Relaxed point defects in W3Mo (Fm-3m)

Each is one defect in a periodic cell, named by the atoms that it adds and removes. Nearby atoms may have rearranged, and its site needn't be the most stable one. Unless it was free, the lattice is the bulk crystal's, which may come from another functional.

Lu in place of one W atom (LuMo16W47), relaxed in r2SCAN:
64
Lattice="-6.3288 6.3288 -6.3288 6.3288 6.3288 -6.3288 6.3288 -6.3288 -6.3288" pbc="T T T"
Mo 6.301 6.301 -15.795
W 4.75 4.75 -14.243
W 7.913 4.741 -14.234
W 4.741 7.913 -14.234
W 3.201 3.201 -12.694
Mo 6.339 3.166 -12.659
W 9.486 3.164 -12.657
Mo 3.166 6.339 -12.659
W 3.164 9.486 -12.657
Lu 1.582 1.582 -11.075
W 4.754 1.582 -11.075
W 7.911 1.582 -11.075
W 11.068 1.582 -11.075
W 1.582 4.754 -11.075
W 4.753 4.753 -11.077
W 1.582 7.911 -11.075
W 1.582 11.068 -11.075
W 3.201 -0.036 -9.457
Mo 6.339 -0.001 -9.492
W 9.486 0 -9.494
W -0.036 3.201 -9.457
Mo 3.192 3.192 -9.466
W 6.336 3.164 -9.494
Mo 9.483 3.166 -9.492
Mo -0.001 6.339 -9.492
W 3.164 6.336 -9.494
Mo 6.327 6.327 -9.504
W 0 9.486 -9.494
Mo 3.166 9.483 -9.492
W 4.75 -1.586 -7.908
W 7.913 -1.576 -7.917
W 1.582 1.582 -7.903
W 4.753 1.58 -7.905
W 7.911 1.582 -7.911
W -1.586 4.75 -7.908
W 4.743 4.743 -7.914
W 7.909 4.741 -7.917
W 1.58 4.753 -7.905
W -1.576 7.913 -7.917
W 1.582 7.911 -7.911
W 4.741 7.909 -7.917
Mo 6.301 -3.137 -6.356
Mo -3.137 6.301 -6.356
W 6.293 6.293 -6.365
W 0 0 -6.322
Mo 3.166 -0.001 -6.319
W 6.329 0.007 -6.329
Mo -0.001 3.166 -6.319
W 3.164 3.164 -6.322
Mo 6.327 3.154 -6.33
W 0.007 6.329 -6.329
Mo 3.154 6.327 -6.33
W 1.582 -1.582 -4.747
W 4.741 -1.576 -4.745
W -1.582 1.582 -4.747
W 1.582 1.582 -4.747
W 4.747 1.582 -4.747
W -1.576 4.741 -4.745
W 1.582 4.747 -4.747
W 4.741 4.741 -4.749
W 3.164 0 -3.172
W 0 3.164 -3.172
Mo 3.166 3.166 -3.175
W 1.582 1.582 -1.59

Lu in place of one Mo atom (LuMo15W48), relaxed in r2SCAN:
64
Lattice="-6.3288 6.3288 -6.3288 6.3288 6.3288 -6.3288 6.3288 -6.3288 -6.3288" pbc="T T T"
W 4.747 4.747 -17.396
Mo 6.321 6.321 -15.822
W 7.91 1.591 -14.239
W 4.747 4.747 -14.248
W 7.91 4.738 -14.239
W 1.591 7.91 -14.239
W 4.738 7.91 -14.239
W 3.164 3.164 -12.663
Mo 6.337 3.164 -12.665
Mo 3.164 6.337 -12.665
Mo 9.493 0.008 -12.65
Mo 0.008 9.493 -12.65
W 7.91 -1.581 -11.067
W 1.548 1.548 -11.11
W 4.781 1.548 -11.11
W 7.919 1.581 -11.076
W 11.067 1.581 -11.076
W 1.548 4.781 -11.11
W 4.781 4.781 -11.11
W -1.581 7.91 -11.067
W 1.581 7.919 -11.076
W 1.581 11.067 -11.076
W 3.164 -0.005 -9.493
Mo 6.337 -0.008 -9.493
W 9.493 0 -9.493
W -0.005 3.164 -9.493
Lu 3.164 3.164 -9.493
W 6.334 3.164 -9.493
Mo -0.008 6.337 -9.493
W 3.164 6.334 -9.493
W 0 9.493 -9.493
W 4.747 -4.738 -7.91
W 4.747 -1.591 -7.91
W 7.91 -1.581 -7.919
W 1.548 1.548 -7.877
W 4.781 1.548 -7.877
W -4.738 4.747 -7.91
W -1.591 4.747 -7.91
W 1.548 4.781 -7.877
W 4.781 4.781 -7.877
W -1.581 7.91 -7.919
W 3.164 -3.164 -6.329
Mo 6.321 -3.164 -6.337
W 0 0 -6.329
Mo 3.164 -0.008 -6.321
W 6.329 0 -6.329
W -3.164 3.164 -6.329
Mo -0.008 3.164 -6.321
W 3.164 3.164 -6.324
Mo -3.164 6.321 -6.337
W 0 6.329 -6.329
W 1.591 -1.581 -4.747
W 4.738 -1.581 -4.747
W -1.581 1.591 -4.747
W 1.581 1.581 -4.738
W -1.581 4.738 -4.747
Mo 3.164 -3.164 -3.164
Mo 0.008 0.008 -3.164
W 3.164 0 -3.164
Mo -3.164 3.164 -3.164
W 0 3.164 -3.164
Mo 3.164 3.164 -3.164
W 1.581 1.581 -1.591
W 0 0 0
